Orthorhombic Bi2Al3P3S3 from first principles

This crystal was modelled from In2Ga3P3S3 (Pmm2; itself a constructed crystal) by replacing Ga by Al, then replacing In by Bi.

The geometry is from r2SCAN (VASP, 500 eV cutoff) under symmetry constraints. Single-point runs followed with the hybrid HSE06 (VASP). Values from PBEsol (VASP) and the machine-learned potential PET-OMat-S follow a separate relaxation.

Computing times, on virtual CPUs of a shared AMD EPYC server
Method | k-points | One run
r2SCAN (VASP) | 8×3×6 | not given
r2SCAN (GPAW) | 8×3×6 | 5.4 min on 8 CPUs
PBEsol (VASP) | 8×3×6 | not given
LAK (VASP) | 8×3×6 | not given
HSE06 (VASP) | 4×2×3 | not given
N12-SX (VASP) | 4×2×3 | not given
PET-OMat-S | n/a | under 1 s on 1 CPU
One run is the wall time to compute the 11-atom cell from scratch, at fixed geometry with those k-points, plus any analysis of its bands, orbitals and charges, which differs between methods.

A machine-learned potential finds that this structure, once disturbed, distorts and gains at least 81 meV per atom. Spin-orbit coupling is left out of the properties listed below, though the crystal holds Bi. The formation energy's elemental references include orthorhombic P and the S8 molecule.

The crystal is orthorhombic (Pmm2). Its primitive cell in extended XYZ format, in Å:
11
Lattice="4.0228 0 0 0 12.7982 0 0 0 5.5179" pbc="T T T"
P 2.011 0 4.286
P 0 1.863 1.531
P 0 10.935 1.531
S 0 6.399 1.544
S 2.011 3.954 3.72
S 2.011 8.844 3.72
Al 0 0 0.083
Al 2.011 1.874 2.826
Al 2.011 10.924 2.826
Bi 0 4.259 0.044
Bi 0 8.539 0.044

Bi has 1 P at 2.82 and 3 S at 2.61 to 2.74 Å.

Property | r2SCAN | HSE06 | PBEsol | PET-OMat-S
Band gap (eV) | 0.07 | 0.34 | 0.00 | n/a
Formation energy (eV/atom) | −0.429 | n/a | −0.317 | −0.355
Volume per atom (Å³) | 25.83 | n/a | 25.26 | 26.31

At 0 K, PET-OMat-S finds it unstable, with imaginary vibration at the zone centre (down to 50i cm⁻¹).